Relaxed surfaces of Hf3PtB4 (P-6m2)

Miller indices refer to the conventional cell with roughly a = 3.2 Å, c = 11.0 Å. A slab's termination, or an adsorbate's site, needn't be the most stable one. Unless it was free, the lattice is the bulk crystal's, which may come from another functional.

A (0001) slab (8 B, 6 Hf and 2 Pt atoms), relaxed in r2SCAN:
16
Lattice="3.1334 0 0 0 5.4273 0 0 0 26.3236" pbc="T T F"
Pt 1.567 4.43 7.729
Hf 1.567 2.753 9.694
Hf 0 5.426 9.683
B 1.567 0.915 11.398
B 0 1.819 11.414
B 0 3.629 11.419
B 1.567 4.534 11.425
Hf 0 0.011 13.163
Hf 1.567 2.725 13.161
B 1.567 0.916 14.904
B 0 1.82 14.899
B 0 3.629 14.925
B 1.567 4.533 14.909
Hf 0 0.039 16.629
Hf 1.567 2.713 16.641
Pt 0 1.716 18.595

A (0001) slab with Hf beyond the crystal's formula (4 B, 4 Hf and 1 Pt atoms), relaxed in r2SCAN:
9
Lattice="3.1334 0 0 -1.5667 2.7136 0 0 0 26.3236" pbc="T T F"
Hf 0 0 7.558
B 0 1.809 9.233
B 1.567 0.905 9.26
Hf 0 0 10.964
Pt 0 1.809 13.162
Hf 0 0 15.359
B 1.567 0.905 17.064
B 0 1.809 17.09
Hf 0 0 18.765

A (0001) slab with B4Hf3 beyond the crystal's formula (8 B, 6 Hf and 1 Pt atoms), relaxed in r2SCAN:
15
Lattice="3.1334 0 0 -1.5667 2.7136 0 0 0 33.2545" pbc="T T F"
Hf 0 0 7.543
B 1.567 0.905 9.226
B 0 1.809 9.22
Hf 0 0 10.97
B 1.567 0.905 12.735
B 0 1.809 12.709
Hf 0 0 14.435
Pt 0 1.809 16.627
Hf 0 0 18.819
B 1.567 0.905 20.519
B 0 1.809 20.545
Hf 0 0 22.285
B 1.567 0.905 24.028
B 0 1.809 24.034
Hf 0 0 25.712

A (0001) slab with Pt beyond the crystal's formula (4 B, 3 Hf and 2 Pt atoms), relaxed in r2SCAN:
9
Lattice="3.1334 0 0 -1.5667 2.7136 0 0 0 26.3236" pbc="T T F"
Pt 0 1.809 7.639
Hf 0 0 9.702
B 1.567 0.905 11.407
B 0 1.809 11.423
Hf 0 0 13.162
B 1.567 0.905 14.917
B 0 1.809 14.9
Hf 0 0 16.622
Pt 0 1.809 18.685
